Relaxed surfaces of HfSi (Pnma)

Miller indices refer to the conventional cell with roughly a = 6.9 Å, b = 3.8 Å, c = 5.2 Å. A slab's termination, or an adsorbate's site, needn't be the most stable one. Unless it was free, the lattice is the bulk crystal's, which may come from another functional.

A (110) slab (12 Hf and 12 Si atoms), relaxed in r2SCAN:
24
Lattice="5.2262 0 0 0 7.8358 0 0 0 24.4255" pbc="T T F"
Hf 4.662 3.492 7.791
Si 2.074 4.364 7.888
Si 4.49 0.925 8.1
Hf 1.987 1.773 8.766
Hf 3.268 6.544 9.201
Si 0.705 7.335 9.411
Si 3.301 3.984 9.944
Hf 0.651 4.794 10.304
Hf 4.581 1.751 10.8
Si 1.883 2.577 11.285
Si 4.525 7.007 11.514
Hf 1.96 7.799 11.931
Hf 3.266 4.816 12.495
Si 0.701 5.608 12.911
Si 3.343 2.202 13.141
Hf 0.646 3.027 13.626
Hf 4.575 7.821 14.121
Si 1.925 0.795 14.481
Si 4.521 5.28 15.015
Hf 1.958 6.071 15.224
Hf 3.239 3.006 15.659
Si 0.737 3.854 16.326
Si 3.152 0.415 16.538
Hf 0.564 1.287 16.635

A (110) slab with H added as an adsorbate (1 H, 24 Hf and 24 Si atoms), relaxed in r2SCAN with the first 24 atoms held:
49
Lattice="5.2262 7.8358 0 -5.2262 7.8358 0 0 0 24.4255" pbc="T T F"
Hf -0.564 3.492 6.541
Hf -0.564 11.328 6.541
Si 2.074 4.364 6.638
Si 2.074 12.2 6.638
Si -0.737 8.761 6.85
Si 4.49 8.761 6.85
Hf -3.239 9.609 7.516
Hf 1.987 9.609 7.516
Hf -1.958 6.544 7.951
Hf 3.268 6.544 7.951
Si -4.521 7.335 8.161
Si 0.705 7.335 8.161
Si -1.925 3.984 8.694
Si -1.925 11.82 8.694
Hf 0.651 4.794 9.054
Hf 0.651 12.63 9.054
Hf -0.646 1.751 9.55
Hf -0.646 9.587 9.55
Si -3.343 10.413 10.035
Si 1.883 10.413 10.035
Si -0.701 7.007 10.264
Si 4.525 7.007 10.264
Hf -3.266 7.799 10.681
Hf 1.96 7.799 10.681
Hf -1.957 4.818 11.238
Hf -1.961 12.656 11.257
Si 0.706 5.623 11.701
Si 0.695 13.433 11.659
Si -1.885 10.046 11.898
Si 3.352 10.043 11.888
Hf 0.651 3.03 12.383
Hf 0.639 10.853 12.371
Hf -0.663 7.826 12.841
Hf 4.59 7.823 12.856
Si -3.299 8.621 13.229
Si 1.936 8.63 13.215
Si -0.736 5.271 13.744
Si -0.728 13.112 13.804
Hf -3.29 6.052 13.974
Hf 1.888 6.13 14.136
Hf -1.99 3.009 14.408
Hf -1.996 10.816 14.427
Si 0.706 3.846 15.086
Si 0.712 11.61 15.057
Si -2.066 8.204 15.275
Si 3.265 8.291 15.255
Hf 0.593 1.283 15.393
Hf 0.62 8.945 15.419
H 0.816 6.954 15.626

A (110) slab with H added as an adsorbate (1 H, 24 Hf and 24 Si atoms), relaxed in r2SCAN with the first 24 atoms held:
49
Lattice="5.2262 7.8358 0 -5.2262 7.8358 0 0 0 24.4255" pbc="T T F"
Hf -0.564 3.492 6.541
Hf -0.564 11.328 6.541
Si 2.074 4.364 6.638
Si 2.074 12.2 6.638
Si -0.737 8.761 6.85
Si 4.49 8.761 6.85
Hf -3.239 9.609 7.516
Hf 1.987 9.609 7.516
Hf -1.958 6.544 7.951
Hf 3.268 6.544 7.951
Si -4.521 7.335 8.161
Si 0.705 7.335 8.161
Si -1.925 3.984 8.694
Si -1.925 11.82 8.694
Hf 0.651 4.794 9.054
Hf 0.651 12.63 9.054
Hf -0.646 1.751 9.55
Hf -0.646 9.587 9.55
Si -3.343 10.413 10.035
Si 1.883 10.413 10.035
Si -0.701 7.007 10.264
Si 4.525 7.007 10.264
Hf -3.266 7.799 10.681
Hf 1.96 7.799 10.681
Hf -1.956 4.811 11.25
Hf -1.958 12.644 11.251
Si 0.701 5.613 11.669
Si 0.706 13.445 11.672
Si -1.878 10.033 11.891
Si 3.342 10.03 11.891
Hf 0.642 3.028 12.37
Hf 0.652 10.859 12.377
Hf -0.665 7.821 12.88
Hf 4.565 7.806 12.87
Si -3.31 8.63 13.208
Si 1.918 8.63 13.243
Si -0.701 5.288 13.776
Si -0.699 13.098 13.776
Hf -3.258 6.09 14.002
Hf 1.969 6.069 13.987
Hf -1.962 3.007 14.405
Hf -1.981 10.8 14.413
Si 0.745 3.836 15.071
Si 0.745 11.668 15.073
Si 3.165 8.261 15.287
Hf 0.628 1.254 15.379
Si -1.99 8.236 15.358
Hf 0.56 9.068 15.448
H -0.755 8.021 16.542

A (110) slab with H added as an adsorbate (1 H, 24 Hf and 24 Si atoms), relaxed in r2SCAN with the first 24 atoms held:
49
Lattice="5.2262 7.8358 0 -5.2262 7.8358 0 0 0 24.4255" pbc="T T F"
Hf -0.564 3.492 6.541
Hf -0.564 11.328 6.541
Si 2.074 4.364 6.638
Si 2.074 12.2 6.638
Si -0.737 8.761 6.85
Si 4.49 8.761 6.85
Hf -3.239 9.609 7.516
Hf 1.987 9.609 7.516
Hf -1.958 6.544 7.951
Hf 3.268 6.544 7.951
Si -4.521 7.335 8.161
Si 0.705 7.335 8.161
Si -1.925 3.984 8.694
Si -1.925 11.82 8.694
Hf 0.651 4.794 9.054
Hf 0.651 12.63 9.054
Hf -0.646 1.751 9.55
Hf -0.646 9.587 9.55
Si -3.343 10.413 10.035
Si 1.883 10.413 10.035
Si -0.701 7.007 10.264
Si 4.525 7.007 10.264
Hf -3.266 7.799 10.681
Hf 1.96 7.799 10.681
Hf -1.968 4.819 11.231
Hf -1.965 12.652 11.253
Si 0.695 5.607 11.666
Si 0.694 13.441 11.662
Si -1.881 10.027 11.898
Si 3.356 10.056 11.88
Hf 0.651 3.026 12.382
Hf 0.641 10.862 12.376
Hf -0.641 7.802 12.917
Hf 4.585 7.824 12.863
Si -3.302 8.628 13.237
Si 1.979 8.669 13.203
Si -0.745 5.22 13.719
Si -0.716 13.122 13.779
Hf -3.272 6.061 13.968
Hf 1.932 6.095 13.977
Hf -1.991 3.005 14.416
Hf -1.993 10.841 14.416
H 0.33 7.222 14.686
Si 0.723 3.876 15.092
Si 0.731 11.677 15.073
Si 3.175 8.243 15.274
Si -2.117 8.253 15.305
Hf 0.551 1.304 15.381
Hf 0.587 9.093 15.376
